Relaxed structures from a DFT study of Tl on Al's site at the antiphase boundary on (110) in AlAs (F-43m)

They can include metastable forms and reference structures, such as a clean host or a free molecule. Learned potentials proposed many of the starting structures, and made any amorphous part.

A guest at one site (Al107As108Tl), relaxed in r2SCAN:
216
Lattice="0 11.3577 0 -12.0466 0 0 0 0 36.3408" pbc="T T T"
Al -6.024 3.046 0.892
Al -10.038 3.055 0.898
Al -2.009 3.055 0.898
As -8.025 4.467 0.873
As -4.022 4.467 0.873
As 0 4.471 0.879
Al -10.04 8.738 0.891
Al -6.024 8.746 0.893
Al -2.007 8.738 0.891
As -8.034 10.16 0.883
As -4.013 10.16 0.883
As 0 10.158 0.86
Al -8.034 0.222 2.885
Al -4.013 0.222 2.885
Al 0 0.224 2.858
As -10.039 1.642 2.923
As -6.023 1.636 2.919
As -2.008 1.642 2.923
Al -8.016 5.898 2.862
Al -4.032 5.898 2.862
Al 0 5.9 2.872
As -10.025 7.296 2.894
As -6.024 7.331 2.911
As -2.022 7.296 2.894
As 0 10.083 4.757
Al -10.029 3.104 4.917
Al -6.024 3.083 4.922
Al -2.018 3.104 4.917
As -8.02 4.503 4.864
As -4.027 4.503 4.864
As 0 4.494 4.871
Al -10.033 8.74 4.89
Al -2.014 8.74 4.889
Al -6.023 8.77 4.922
As -8.038 10.167 4.881
As -4.009 10.167 4.881
As -6.024 1.549 6.886
As -9.965 1.619 6.892
As -2.084 1.62 6.892
As -10.042 7.22 6.881
As -6.023 7.234 6.887
As -2.005 7.22 6.881
Al -8.028 0.107 6.977
Al -4.019 0.107 6.978
Al -8.026 5.767 6.977
Al -4.02 5.767 6.976
Al 0 5.758 6.981
Tl -0.002 11.281 7.157
Al -8.019 4.194 8.975
Al -4.027 4.194 8.975
Al 0 4.177 8.968
Al -8.026 9.871 8.959
Al -4.022 9.871 8.96
As -10.021 2.745 9.07
As -6.023 2.717 9.053
As -2.025 2.745 9.07
As -9.994 8.348 9.072
As -2.054 8.347 9.072
As -6.024 8.402 9.055
Al -0.001 9.685 9.177
Al -10.023 1.193 11.017
Al -6.023 1.186 11.018
Al -2.024 1.193 11.017
Al -10.025 6.834 11.047
Al -2.022 6.833 11.047
Al -6.024 6.879 11.032
As -8.012 5.453 11.089
As -4.036 5.453 11.089
As 0 5.451 11.077
As -8.029 11.133 11.072
As -4.018 11.133 11.072
As 0 11.154 11.119
As -10.038 2.622 13.032
As -6.024 2.612 13.035
As -2.009 2.622 13.032
As -10.038 8.302 13.034
As -6.023 8.311 13.038
As -2.009 8.302 13.033
Al -8.025 4.034 13.074
Al -4.022 4.034 13.074
Al 0 4.037 13.068
Al -8.032 9.723 13.07
Al -4.015 9.723 13.07
Al 0 9.718 13.098
Al -10.038 1.204 15.054
Al -6.024 1.198 15.054
Al -2.009 1.204 15.054
As -8.03 5.463 15.068
As -4.017 5.463 15.068
As 0 5.462 15.065
Al -10.038 6.88 15.053
Al -6.023 6.882 15.052
Al -2.009 6.88 15.053
As -8.033 11.142 15.069
As -4.014 11.142 15.069
As 0 11.146 15.084
As -10.039 2.624 17.067
As -6.024 2.621 17.066
As -2.008 2.624 17.067
Al -8.03 4.043 17.068
Al -4.017 4.043 17.068
Al 0 4.043 17.066
As -10.039 8.299 17.067
As -6.024 8.301 17.066
As -2.008 8.299 17.067
Al -8.032 9.72 17.067
Al -4.015 9.72 17.067
Al 0 9.719 17.076
Al -10.039 1.202 19.081
Al -6.024 1.202 19.08
Al -2.008 1.202 19.081
As -8.031 5.463 19.066
As -4.016 5.463 19.066
As 0 5.463 19.065
Al -10.039 6.88 19.082
Al -6.024 6.881 19.081
Al -2.008 6.88 19.082
As -8.031 11.142 19.064
As -4.016 11.142 19.064
As 0 11.143 19.07
As -10.039 2.623 21.098
As -6.024 2.622 21.098
As -2.008 2.623 21.098
Al -8.031 4.039 21.063
Al -4.016 4.039 21.063
Al 0 4.039 21.062
As -10.039 8.302 21.098
As -6.024 8.302 21.098
As -2.008 8.302 21.098
Al -8.031 9.718 21.062
Al -4.016 9.718 21.062
Al 0 9.718 21.065
Al -10.039 1.181 23.102
Al -6.024 1.18 23.102
Al -2.008 1.181 23.102
As -8.031 5.455 23.052
As -4.016 5.455 23.052
As 0 5.455 23.052
Al -10.039 6.859 23.102
Al -6.024 6.86 23.102
Al -2.008 6.859 23.102
As -8.031 11.134 23.052
As -4.016 11.134 23.052
As 0 11.134 23.053
As -10.039 2.715 25.062
As -6.024 2.714 25.062
As -2.008 2.715 25.062
As -10.039 8.393 25.062
As -6.024 8.394 25.062
As -2.008 8.393 25.062
Al -8.031 4.174 25.154
Al -4.016 4.174 25.154
Al 0 4.174 25.154
Al -8.032 9.853 25.154
Al -4.016 9.853 25.154
Al 0 9.853 25.154
Al -8.032 0.084 27.134
Al -4.016 0.084 27.134
Al 0 0.084 27.132
Al -8.031 5.763 27.134
Al -4.016 5.763 27.134
Al 0 5.762 27.134
As -10.039 1.543 27.225
As -6.024 1.542 27.225
As -2.008 1.543 27.225
As -10.039 7.222 27.225
As -6.024 7.222 27.225
As -2.008 7.222 27.225
Al -10.039 3.078 29.187
Al -6.024 3.077 29.187
Al -2.008 3.078 29.187
As -8.031 4.482 29.234
As -4.016 4.482 29.234
As 0 4.481 29.234
Al -10.039 8.756 29.186
Al -6.024 8.757 29.187
Al -2.008 8.756 29.186
As -8.032 10.161 29.235
As -4.016 10.161 29.235
As 0 10.161 29.231
Al -8.032 0.219 31.227
Al -4.015 0.219 31.227
Al 0 0.22 31.221
As -10.039 1.636 31.19
As -6.024 1.635 31.189
As -2.008 1.636 31.19
Al -8.031 5.898 31.225
Al -4.016 5.898 31.225
Al 0 5.897 31.225
As -10.039 7.313 31.187
As -6.024 7.315 31.189
As -2.008 7.313 31.187
Al -10.039 3.058 33.208
Al -6.024 3.056 33.208
Al -2.009 3.058 33.208
As -8.03 4.475 33.221
As -4.017 4.475 33.221
As 0 4.475 33.222
Al -10.039 8.734 33.205
Al -6.024 8.735 33.208
Al -2.008 8.734 33.205
As -8.032 10.152 33.223
As -4.015 10.152 33.223
As 0 10.151 33.212
Al -8.034 0.216 35.221
Al -4.013 0.216 35.221
Al 0 0.217 35.207
As -10.04 1.638 35.221
As -6.024 1.631 35.217
As -2.007 1.638 35.221
Al -8.03 5.895 35.221
Al -4.017 5.895 35.221
Al 0 5.895 35.223
As -10.038 7.315 35.219
As -6.024 7.318 35.223
As -2.009 7.315 35.219

A guest at one site (Al107As108Tl), relaxed in r2SCAN:
216
Lattice="0 11.3577 0 -12.0466 0 0 0 0 36.3408" pbc="T T T"
Al -10.04 3.058 0.846
Al -6.024 3.059 0.898
Al -2.008 3.059 0.898
As -8.032 4.478 0.882
As -4.016 4.477 0.884
As -0.001 4.478 0.881
Al -10.04 8.733 0.891
Al -6.006 8.74 0.874
Al -2.027 8.74 0.874
As -8.02 10.135 0.859
As -0.013 10.135 0.859
As -4.016 10.175 0.871
As -10.04 1.542 2.762
Al -8.014 0.191 2.858
Al -4.016 0.224 2.884
Al -0.019 0.191 2.858
As -6.027 1.638 2.919
As -2.005 1.638 2.919
Al -8.011 5.936 2.856
Al -4.016 5.907 2.88
Al -0.022 5.936 2.856
As -10.04 7.323 2.918
As -6.007 7.347 2.904
As -2.026 7.347 2.904
Al -5.999 3.082 4.924
Al -2.034 3.082 4.924
As -4.017 4.497 4.878
As -7.887 4.603 4.88
As -0.147 4.603 4.88
Al -10.04 8.758 4.93
Al -6.023 8.763 4.932
Al -2.009 8.763 4.932
As -12.045 10.168 4.88
As -8.035 10.168 4.88
As -4.016 10.171 4.883
Tl -10.041 3.063 4.955
As -6.024 1.552 6.894
As -2.01 1.551 6.894
As -10.039 7.226 6.898
As -6.015 7.243 6.917
As -2.016 7.243 6.917
Al -7.986 0.041 7.012
Al -0.048 0.041 7.012
Al -4.017 0.089 6.989
Al -8.016 5.788 7.012
Al -4.016 5.767 6.99
Al -0.016 5.787 7.012
As -10.04 1.414 7.058
Al -12.045 4.168 8.976
Al -8.034 4.168 8.975
Al -4.016 4.175 8.971
Al -8.01 9.829 8.995
Al -0.024 9.829 8.995
Al -4.017 9.87 8.986
As -10.039 2.707 9.128
As -6.023 2.714 9.064
As -2.009 2.713 9.064
As -10.04 8.395 9.065
As -6.001 8.389 9.091
As -2.033 8.389 9.092
Al -6.026 1.183 11.033
Al -2.006 1.183 11.033
Al -6.017 6.848 11.04
Al -2.016 6.848 11.041
Al -10.04 6.859 11.028
Al -10.039 1.178 11.074
As -4.016 5.437 11.084
As -8.032 5.452 11.078
As -0.001 5.452 11.078
As -8.031 11.132 11.084
As -4.016 11.143 11.087
As -0.001 11.132 11.084
As -6.028 2.621 13.038
As -2.005 2.621 13.038
As -10.04 8.3 13.033
As -6.022 8.298 13.038
As -2.01 8.299 13.038
As -10.04 2.625 13.063
Al -8.032 4.041 13.075
Al -4.016 4.03 13.077
Al -0.001 4.041 13.075
Al -8.03 9.715 13.073
Al -4.016 9.717 13.072
Al -0.002 9.715 13.073
Al -10.039 1.198 15.07
Al -6.026 1.199 15.055
Al -2.007 1.199 15.055
As -8.031 5.465 15.07
As -4.016 5.46 15.069
As -0.001 5.465 15.07
Al -10.039 6.881 15.053
Al -6.022 6.88 15.056
Al -2.01 6.88 15.056
As -8.032 11.138 15.071
As -4.016 11.141 15.069
As 0 11.138 15.071
As -10.039 2.622 17.076
As -6.024 2.621 17.067
As -2.008 2.621 17.067
Al -8.031 4.041 17.068
Al -4.016 4.04 17.067
Al -0.001 4.041 17.068
As -10.039 8.299 17.067
As -6.023 8.3 17.069
As -2.009 8.3 17.069
Al -8.031 9.718 17.069
Al -4.016 9.721 17.068
Al -0.001 9.718 17.069
Al -10.039 1.2 19.086
Al -6.024 1.201 19.081
Al -2.008 1.201 19.081
As -8.031 5.463 19.066
As -4.016 5.461 19.065
As -0.001 5.463 19.066
Al -10.039 6.879 19.08
Al -6.023 6.879 19.082
Al -2.009 6.879 19.082
As -8.032 11.141 19.066
As -4.016 11.142 19.065
As -0.001 11.141 19.066
As -10.039 2.623 21.1
As -6.024 2.622 21.098
As -2.008 2.622 21.098
Al -8.031 4.039 21.062
Al -4.016 4.038 21.062
Al -0.001 4.039 21.062
As -10.039 8.301 21.097
As -6.023 8.301 21.098
As -2.009 8.301 21.098
Al -8.031 9.717 21.062
Al -4.016 9.718 21.061
Al -0.001 9.717 21.062
Al -10.039 1.179 23.1
Al -6.024 1.179 23.1
Al -2.008 1.179 23.1
As -8.031 5.455 23.051
As -4.016 5.454 23.051
As -0.001 5.455 23.051
Al -10.039 6.859 23.1
Al -6.023 6.859 23.1
Al -2.009 6.859 23.1
As -8.032 11.133 23.051
As -4.016 11.134 23.051
As -0.001 11.133 23.051
As -10.039 2.715 25.057
As -6.024 2.714 25.06
As -2.008 2.714 25.06
As -10.039 8.393 25.06
As -6.023 8.393 25.06
As -2.009 8.393 25.06
Al -8.032 4.173 25.152
Al -4.016 4.173 25.152
Al -0.001 4.173 25.152
Al -8.031 9.852 25.152
Al -4.016 9.852 25.152
Al -0.001 9.852 25.152
Al -8.031 0.084 27.13
Al -4.016 0.084 27.131
Al -0.001 0.084 27.13
Al -8.031 5.762 27.13
Al -4.016 5.761 27.131
Al -0.001 5.762 27.13
As -10.039 1.543 27.219
As -6.024 1.543 27.223
As -2.008 1.543 27.223
As -10.039 7.221 27.222
As -6.023 7.221 27.222
As -2.009 7.221 27.222
Al -10.039 3.079 29.175
Al -6.024 3.077 29.184
Al -2.008 3.077 29.184
As -8.031 4.482 29.231
As -4.016 4.48 29.232
As -0.001 4.482 29.231
Al -10.039 8.755 29.182
Al -6.023 8.756 29.182
Al -2.009 8.756 29.182
As -8.031 10.158 29.229
As -4.016 10.161 29.232
As -0.001 10.158 29.229
Al -8.031 0.216 31.219
Al -4.016 0.219 31.222
Al -0.001 0.216 31.219
As -10.039 1.632 31.171
As -6.025 1.634 31.186
As -2.007 1.634 31.186
Al -8.031 5.9 31.221
Al -4.016 5.896 31.222
Al -0.001 5.9 31.221
As -10.039 7.315 31.186
As -6.022 7.314 31.184
As -2.01 7.314 31.184
Al -10.039 3.058 33.18
Al -6.027 3.056 33.202
Al -2.006 3.056 33.202
As -8.032 4.476 33.216
As -4.016 4.468 33.216
As 0 4.476 33.216
Al -10.039 8.735 33.205
Al -6.022 8.734 33.202
Al -2.011 8.734 33.202
As -8.03 10.151 33.216
As -4.016 10.156 33.221
As -0.002 10.151 33.216
Al -8.031 0.217 35.213
Al -4.016 0.23 35.213
Al -0.002 0.217 35.213
As -10.04 1.636 35.182
As -6.027 1.643 35.22
As -2.005 1.643 35.22
Al -8.03 5.894 35.218
Al -4.016 5.885 35.215
Al -0.002 5.894 35.218
As -10.039 7.312 35.218
As -6.018 7.309 35.211
As -2.014 7.309 35.211

A guest at one site (Al107As108Tl), relaxed in r2SCAN:
216
Lattice="0 11.3577 0 -12.0466 0 0 0 0 36.3408" pbc="T T T"
As 0 10.035 0.722
Al -10.018 3.089 0.881
Al -6.023 3.06 0.899
Al -2.028 3.089 0.881
As -8.014 4.501 0.872
As -4.033 4.501 0.872
As 0 4.479 0.885
Al -10.015 8.698 0.873
Al -6.023 8.742 0.897
Al -2.032 8.698 0.873
As -8.035 10.156 0.885
As -4.012 10.156 0.885
Al -8.008 0.219 2.888
Al -4.038 0.219 2.888
Tl 0 0.199 2.884
As -6.023 1.645 2.926
As -9.9 1.748 2.928
As -2.147 1.748 2.928
Al -8.027 5.908 2.886
Al -4.02 5.908 2.886
Al 0 5.9 2.887
As -10.04 7.318 2.922
As -6.023 7.33 2.922
As -2.007 7.318 2.922
Al -6.023 3.084 4.936
As -8.012 4.515 4.897
As -4.034 4.515 4.897
As 0 4.488 4.884
Al -6.023 8.765 4.933
As -8.036 10.164 4.884
As -4.01 10.164 4.884
Al -10.016 3.115 4.957
Al -2.03 3.115 4.957
Al -10.015 8.718 4.96
Al -2.032 8.718 4.96
As 0 10.052 5.056
As -6.023 1.543 6.897
As -10.035 1.553 6.901
As -2.012 1.553 6.901
As -10.024 7.194 6.924
As -6.023 7.244 6.911
As -2.023 7.195 6.924
Al -8.032 0.084 6.989
Al -4.014 0.084 6.989
Al 0 0.107 7.048
Al -8.005 5.762 7.013
Al -4.041 5.762 7.013
Al 0 5.755 6.995
Al -8.02 4.166 8.983
Al -4.027 4.166 8.983
Al 0 4.171 8.977
Al -8.034 9.859 8.976
Al -4.013 9.859 8.976
Al 0 9.858 9.005
As -10.036 2.717 9.071
As -6.023 2.697 9.072
As -2.011 2.717 9.071
As -10.038 8.395 9.07
As -6.023 8.408 9.076
As -2.009 8.395 9.07
Al -10.039 1.182 11.034
Al -6.023 1.171 11.035
Al -2.008 1.182 11.034
Al -10.039 6.861 11.031
Al -6.023 6.863 11.031
Al -2.008 6.861 11.031
As -8.03 5.456 11.079
As -4.017 5.456 11.078
As 0 5.456 11.077
As -8.035 11.132 11.081
As -4.012 11.132 11.081
As 0 11.135 11.102
As -10.039 2.626 13.035
As -6.023 2.622 13.032
As -2.008 2.626 13.035
As -10.039 8.299 13.037
As -6.023 8.302 13.035
As -2.007 8.299 13.037
Al -8.03 4.04 13.07
Al -4.017 4.04 13.07
Al 0 4.041 13.069
Al -8.033 9.716 13.071
Al -4.014 9.716 13.071
Al 0 9.715 13.084
Al -10.039 1.203 15.052
Al -6.023 1.202 15.05
Al -2.008 1.203 15.052
As -8.03 5.462 15.067
As -4.016 5.462 15.067
As 0 5.462 15.067
Al -10.038 6.879 15.053
Al -6.023 6.881 15.052
Al -2.008 6.879 15.053
As -8.031 11.142 15.066
As -4.015 11.142 15.066
As 0 11.143 15.074
As -10.038 2.622 17.065
As -6.023 2.621 17.064
As -2.008 2.622 17.065
Al -8.03 4.041 17.065
Al -4.016 4.041 17.065
Al 0 4.041 17.065
As -10.039 8.3 17.065
As -6.023 8.301 17.065
As -2.008 8.3 17.065
Al -8.031 9.72 17.064
Al -4.015 9.72 17.064
Al 0 9.72 17.069
Al -10.039 1.201 19.078
Al -6.023 1.201 19.078
Al -2.008 1.201 19.078
As -8.031 5.462 19.063
As -4.016 5.462 19.062
As 0 5.462 19.062
Al -10.039 6.879 19.078
Al -6.023 6.88 19.078
Al -2.008 6.879 19.078
As -8.031 11.141 19.063
As -4.015 11.141 19.063
As 0 11.142 19.064
As -10.039 2.622 21.095
As -6.023 2.622 21.095
As -2.008 2.622 21.095
Al -8.031 4.038 21.059
Al -4.016 4.038 21.059
Al 0 4.038 21.059
As -10.039 8.301 21.095
As -6.023 8.301 21.095
As -2.008 8.301 21.095
Al -8.031 9.717 21.059
Al -4.015 9.717 21.059
Al 0 9.716 21.058
As -8.031 5.454 23.048
As -4.016 5.454 23.048
As 0 5.454 23.049
As -8.031 11.132 23.049
As -4.015 11.132 23.049
As 0 11.133 23.046
Al -10.039 1.179 23.097
Al -6.023 1.179 23.097
Al -2.008 1.179 23.097
Al -10.039 6.858 23.097
Al -6.023 6.858 23.097
Al -2.008 6.858 23.097
As -10.038 2.714 25.057
As -6.023 2.712 25.058
As -2.008 2.714 25.057
Al -8.03 4.172 25.149
Al -4.016 4.172 25.149
Al 0 4.172 25.149
As -10.039 8.392 25.057
As -6.023 8.393 25.058
As -2.008 8.392 25.057
Al -8.031 9.851 25.15
Al -4.015 9.851 25.15
Al 0 9.851 25.145
Al -8.032 0.082 27.129
Al -4.015 0.082 27.129
Al 0 0.084 27.12
Al -8.03 5.761 27.127
Al -4.017 5.761 27.127
Al 0 5.76 27.128
As -10.039 1.542 27.22
As -6.023 1.54 27.221
As -2.008 1.542 27.22
As -10.038 7.218 27.218
As -6.023 7.221 27.22
As -2.008 7.218 27.218
Al -10.038 3.078 29.181
Al -6.023 3.074 29.181
Al -2.009 3.078 29.181
As -8.029 4.48 29.228
As -4.017 4.48 29.228
As 0 4.481 29.23
Al -10.039 8.752 29.178
Al -6.023 8.754 29.182
Al -2.008 8.752 29.178
As -8.032 10.157 29.23
As -4.015 10.157 29.23
As 0 10.156 29.215
Al -8.034 0.216 31.219
Al -4.013 0.216 31.219
Al 0 0.218 31.198
As -10.039 1.635 31.183
As -6.023 1.627 31.181
As -2.007 1.635 31.183
Al -8.029 5.894 31.219
Al -4.017 5.894 31.219
Al 0 5.895 31.222
As -10.038 7.31 31.182
As -6.023 7.314 31.187
As -2.009 7.31 31.182
Al -6.023 3.043 33.2
Al -10.038 3.052 33.205
Al -2.009 3.052 33.205
As -8.025 4.463 33.212
As -4.021 4.463 33.212
As 0 4.468 33.218
Al -10.038 8.733 33.198
Al -6.023 8.745 33.199
Al -2.009 8.733 33.198
As -8.034 10.157 33.22
As -4.013 10.157 33.22
As 0 10.151 33.186
Al -8.032 0.217 35.224
Al -4.015 0.217 35.224
Al 0 0.217 35.177
As -10.039 1.639 35.226
As -6.023 1.636 35.226
As -2.008 1.639 35.226
Al -8.013 5.894 35.2
Al -4.034 5.894 35.2
Al 0 5.889 35.217
As -10.026 7.292 35.197
As -6.023 7.333 35.212
As -2.021 7.292 35.197

A guest at one site (Al107As108Tl), relaxed in r2SCAN:
216
Lattice="0 11.3577 0 -12.0466 0 0 0 0 36.3408" pbc="T T T"
Tl -10.04 3.048 0.918
Al -5.999 3.056 0.905
Al -2.033 3.056 0.905
As -4.016 4.484 0.889
As -7.887 4.59 0.889
As -0.145 4.59 0.889
Al -10.039 8.738 0.905
Al -6.02 8.744 0.904
Al -2.012 8.744 0.904
As -8.032 10.157 0.891
As -4.016 10.167 0.89
As 0 10.157 0.891
Al -8.007 0.182 2.92
Al -4.016 0.225 2.895
Al -0.025 0.182 2.92
As -6.028 1.638 2.929
As -2.005 1.638 2.929
Al -8.009 5.935 2.914
Al -4.016 5.903 2.893
Al -0.022 5.935 2.914
As -10.039 7.321 2.928
As -6.005 7.343 2.941
As -2.027 7.343 2.941
As -10.04 1.519 3.098
Al -6.024 3.079 4.935
Al -2.008 3.079 4.936
As -8.031 4.486 4.883
As -4.016 4.484 4.884
As -0.001 4.486 4.883
Al -10.039 8.749 4.943
As -8.018 10.136 4.914
As -0.015 10.136 4.914
As -4.016 10.18 4.899
Al -10.039 3.084 4.981
Al -6.004 8.755 4.96
Al -2.028 8.755 4.96
As -10.039 1.549 6.93
As -6.025 1.548 6.903
As -2.007 1.548 6.903
As -10.039 7.215 6.904
As -6.018 7.211 6.911
As -2.014 7.211 6.911
Al -8.03 0.086 7
Al -4.016 0.094 7
Al -0.002 0.086 7
Al -4.016 5.748 6.998
Al -8.031 5.757 6.994
Al -0.001 5.757 6.994
Al -12.045 4.173 8.98
Al -8.033 4.173 8.98
Al -4.016 4.166 8.979
Al -8.031 9.852 8.976
Al -4.016 9.853 8.975
Al -0.001 9.852 8.976
As -10.039 2.714 9.091
As -6.027 2.713 9.07
As -2.005 2.713 9.07
As -10.039 8.393 9.064
As -6.022 8.392 9.068
As -2.01 8.392 9.068
Al -10.039 1.177 11.042
Al -6.025 1.177 11.029
Al -2.007 1.177 11.029
Al -10.039 6.86 11.028
Al -6.023 6.859 11.03
Al -2.009 6.859 11.03
As -8.031 5.457 11.078
As -4.016 5.454 11.076
As -0.001 5.457 11.078
As -8.032 11.13 11.08
As -4.016 11.132 11.077
As 0 11.13 11.08
As -10.039 2.623 13.039
As -6.024 2.622 13.031
As -2.008 2.622 13.031
As -10.039 8.301 13.033
As -6.023 8.301 13.034
As -2.009 8.301 13.034
Al -8.031 4.039 13.068
Al -4.016 4.038 13.067
Al -0.001 4.039 13.068
Al -8.031 9.715 13.07
Al -4.016 9.717 13.069
Al -0.001 9.715 13.07
Al -6.024 1.201 15.049
Al -2.008 1.201 15.049
Al -10.039 6.879 15.05
Al -10.039 1.201 15.053
As -8.031 5.462 15.065
As -4.016 5.461 15.064
As -0.001 5.462 15.065
Al -6.023 6.879 15.05
Al -2.009 6.879 15.05
As -8.031 11.141 15.065
As -4.016 11.142 15.064
As 0 11.141 15.065
As -10.039 2.622 17.064
As -6.024 2.621 17.062
As -2.008 2.621 17.062
Al -8.031 4.041 17.063
Al -4.016 4.04 17.062
Al -0.001 4.041 17.063
As -10.039 8.3 17.062
As -6.023 8.3 17.063
As -2.009 8.3 17.063
Al -8.031 9.719 17.063
Al -4.016 9.72 17.062
Al -0.001 9.719 17.063
Al -10.039 1.2 19.076
Al -6.024 1.201 19.076
Al -2.008 1.201 19.076
As -8.031 5.463 19.06
As -4.016 5.462 19.06
As -0.001 5.463 19.06
Al -10.039 6.88 19.076
Al -6.023 6.88 19.076
Al -2.009 6.88 19.076
As -8.031 11.141 19.061
As -4.016 11.141 19.06
As 0 11.141 19.06
As -10.039 2.623 21.091
As -6.024 2.622 21.093
As -2.008 2.622 21.093
Al -8.031 4.038 21.056
Al -4.016 4.038 21.057
Al -0.001 4.038 21.056
As -10.039 8.301 21.093
As -6.023 8.301 21.092
As -2.009 8.301 21.092
Al -8.031 9.717 21.056
Al -4.016 9.718 21.057
Al -0.001 9.717 21.056
As -8.031 5.455 23.046
As -4.016 5.454 23.047
As -0.001 5.455 23.046
As -8.031 11.133 23.046
As -4.016 11.134 23.047
As 0 11.133 23.046
Al -10.039 1.179 23.092
Al -6.024 1.18 23.096
Al -2.008 1.18 23.096
Al -10.039 6.858 23.095
Al -6.023 6.858 23.095
Al -2.009 6.858 23.095
As -10.039 2.715 25.048
As -6.024 2.714 25.057
As -2.008 2.714 25.057
Al -8.032 4.174 25.147
Al -4.016 4.173 25.148
Al 0 4.174 25.147
As -10.039 8.393 25.056
As -6.023 8.393 25.055
As -2.009 8.393 25.055
Al -8.031 9.852 25.147
Al -4.016 9.853 25.147
Al -0.001 9.852 25.146
Al -8.031 0.082 27.125
Al -4.016 0.083 27.128
Al 0 0.082 27.125
Al -8.031 5.764 27.126
Al -4.016 5.761 27.127
Al -0.001 5.764 27.126
As -10.039 1.542 27.208
As -6.024 1.541 27.219
As -2.007 1.541 27.219
As -10.039 7.222 27.219
As -6.023 7.222 27.218
As -2.009 7.222 27.218
Al -10.039 3.079 29.161
Al -6.027 3.077 29.179
Al -2.005 3.077 29.179
As -8.032 4.483 29.227
As -4.016 4.475 29.226
As 0 4.484 29.227
Al -10.039 8.756 29.182
Al -6.022 8.755 29.179
Al -2.01 8.755 29.179
As -8.03 10.159 29.227
As -4.016 10.163 29.231
As -0.002 10.159 29.227
Al -8.03 0.219 31.216
Al -4.016 0.231 31.216
Al -0.002 0.219 31.216
As -10.039 1.634 31.153
As -6.027 1.642 31.186
As -2.005 1.642 31.186
Al -8.03 5.896 31.221
Al -4.016 5.887 31.217
Al -0.001 5.896 31.221
As -10.039 7.311 31.184
As -6.018 7.307 31.178
As -2.014 7.307 31.178
Al -10.039 3.058 33.163
Al -6.024 3.058 33.209
Al -2.008 3.058 33.209
As -8.032 4.478 33.224
As -4.016 4.476 33.226
As 0 4.478 33.224
Al -10.039 8.732 33.202
Al -6.006 8.738 33.185
Al -2.026 8.738 33.185
As -8.019 10.134 33.201
As -0.013 10.134 33.201
As -4.016 10.173 33.213
As -10.039 1.531 35.074
Al -8.01 0.184 35.203
Al -4.016 0.223 35.224
Al -0.023 0.184 35.203
As -6.027 1.64 35.226
As -2.005 1.64 35.226
Al -8.011 5.931 35.202
Al -4.016 5.901 35.224
Al -0.021 5.931 35.202
As -10.039 7.323 35.225
As -6.006 7.345 35.211
As -2.026 7.345 35.211
